Relaxed structures from a DFT study of interstitial H in amorphous Ga-Zn oxide (Ga:Zn = 1:1)

They can include metastable forms and reference structures, such as a clean host or a free molecule. Learned potentials proposed many of the starting structures, and made any amorphous part.

A periodic cell (Ga36O90Zn36), relaxed in r2SCAN:
162
Lattice="12.6973 0 0 0 12.6973 0 0 0 12.6973" pbc="T T T"
O 8.119 1.025 0.102
Zn 7.136 7.21 0.108
O 10.946 9.679 0.063
O 5.503 1.008 0.151
O 0.492 7.263 0.314
Zn 6.78 2.477 0.408
Zn 3.751 1.087 0.787
O 7.25 11.266 0.931
O 3.007 11.975 0.877
Ga 0.556 5.502 0.992
O 7.965 8.484 1.345
Zn 12.058 8.803 1.346
O 10.34 12.39 1.423
O 5.906 6.194 1.493
Ga 8.465 12.604 1.52
Ga 11.289 1.394 1.616
Zn 10.05 4.591 1.557
O 3.241 8.05 1.645
Zn 1.268 12.059 1.615
O 0.453 1.437 1.946
O 7.108 3.339 2.124
O 1.863 4.694 2.108
O 11.795 5.342 2.122
Ga 6.961 9.811 2.137
Zn 1.853 2.798 2.211
O 8.701 5.779 2.33
O 0.679 9.985 2.35
O 10.344 2.82 2.356
O 3.38 1.743 2.596
Ga 6.966 5.113 2.566
Ga 8.963 7.6 2.639
O 10.767 7.988 2.581
Zn 4.772 7.345 2.656
Ga 1.972 8.639 2.733
O 7.873 0.635 3.08
O 5.591 9.061 3.122
O 0.887 7.197 3.25
Ga 11.762 6.658 3.393
O 8.08 10.553 3.396
Ga 7.351 2.31 3.615
Ga 2.008 5.718 3.629
O 4.896 11.838 3.554
O 1.806 12.313 3.641
O 11.251 0.84 3.833
Ga 3.628 0.429 3.863
Zn 0.472 1.05 3.938
Zn 6.751 12.027 3.957
O 3.641 6.369 4.089
Ga 10.371 2.483 4.159
Ga 1.12 10.695 4.164
O 6.36 5.188 4.284
O 2.516 9.524 4.279
Zn 4.422 10.103 4.322
O 8.277 7.892 4.356
O 5.928 2.152 4.752
O 8.695 2.834 4.786
Zn 10.728 11.987 4.865
O 1.069 5.125 5.063
O 11.244 6.466 5.104
Ga 8.165 9.728 5.08
O 12.297 10.867 5.117
O 1.458 2.085 5.162
Zn 7.161 6.533 5.397
O 11.445 3.269 5.481
Zn 5.53 3.911 5.486
O 3.862 0.546 5.705
O 9.944 9.614 5.662
O 7.252 11.357 5.705
Ga 0.589 3.542 5.812
Ga 3.801 6.436 5.944
Zn 9.765 7.54 5.859
O 9.764 0.284 6.158
O 5.439 7.246 6.227
Zn 5.6 0.916 6.26
Zn 0.309 6.611 6.26
Zn 10.487 4.867 6.423
O 8.759 5.868 6.377
O 4.46 9.967 6.365
Ga 11.576 9.788 6.471
Zn 2.237 1.03 6.621
Zn 8.025 2.8 6.648
O 2.26 7.108 6.677
O 4.115 4.758 6.786
O 7.548 8.904 6.754
Zn 10.866 1.682 6.92
Ga 8.263 12.266 6.918
O 1.765 11.797 7.013
O 12.369 8.317 7.125
Ga 5.736 8.853 7.081
O 6.526 3.784 7.216
O 7.149 1.006 7.397
O 9.752 3.165 7.486
Ga 3.259 10.805 7.496
O 0.967 3.723 7.584
O 12.468 1.052 7.689
O 11.749 5.83 7.692
O 11.424 10.972 7.853
Ga 0.22 12.012 8.007
O 9.662 7.834 8.093
Zn 2.853 3.688 8.23
Ga 5.486 4.9 8.196
Zn 8.414 6.124 8.244
O 8.528 11.146 8.313
O 2.633 1.675 8.45
Ga 2.385 7.751 8.376
Ga 8.514 9.289 8.366
O 2.44 9.557 8.591
O 4.398 11.811 8.584
Ga 11.459 7.518 8.651
O 6.552 6.28 8.774
Zn 0.498 2.317 8.952
O 6.061 9.102 8.961
Zn 0.067 5.042 9.134
O 3.949 7.021 9.096
Ga 9.673 3.316 9.304
Zn 6.997 1.178 9.406
Ga 3.692 0.57 9.48
O 4.358 4.234 9.534
O 1.252 6.903 9.577
O 8.938 4.941 9.68
Ga 5.593 7.472 9.819
Zn 11.082 10.542 9.765
Zn 5.572 10.805 9.808
O 0.345 11.622 9.834
O 5.172 1.582 9.935
O 8.748 1.865 9.92
O 11.467 3.385 9.878
O 12.12 8.904 9.935
O 1.698 4.237 9.964
Zn 1.211 9.813 10.086
O 9.101 9.525 10.182
Zn 2.914 5.791 10.277
O 11.35 6.394 10.304
Zn 8.61 11.409 10.278
O 6.923 12.168 10.511
O 0.721 1.824 10.865
O 2.758 12.427 10.879
Ga 4.792 3.049 10.972
O 10.312 11.964 11.044
Ga 9.8 5.742 11.09
Zn 0.07 7.441 11.143
Ga 0.937 0.051 11.177
Zn 9.527 1.144 11.511
Ga 1.763 3.256 11.493
O 5.673 7.244 11.593
Ga 11.589 3.301 11.74
O 2.29 9.497 11.681
O 5.069 10.808 11.717
O 8.86 7.012 11.945
Zn 9.582 8.728 11.871
O 3.324 2.631 12.101
O 5.939 3.922 12.062
Ga 3.295 10.991 12.075
O 3.076 5.934 12.17
O 10.244 4.444 12.317
Ga 6.261 12.171 12.289
O 11.103 1.723 12.482
O 0.427 4.055 12.51
Zn 4.935 5.563 12.533
Zn 2.659 7.777 12.53
Ga 11.103 11.49 12.658
O 0.182 11.98 12.671
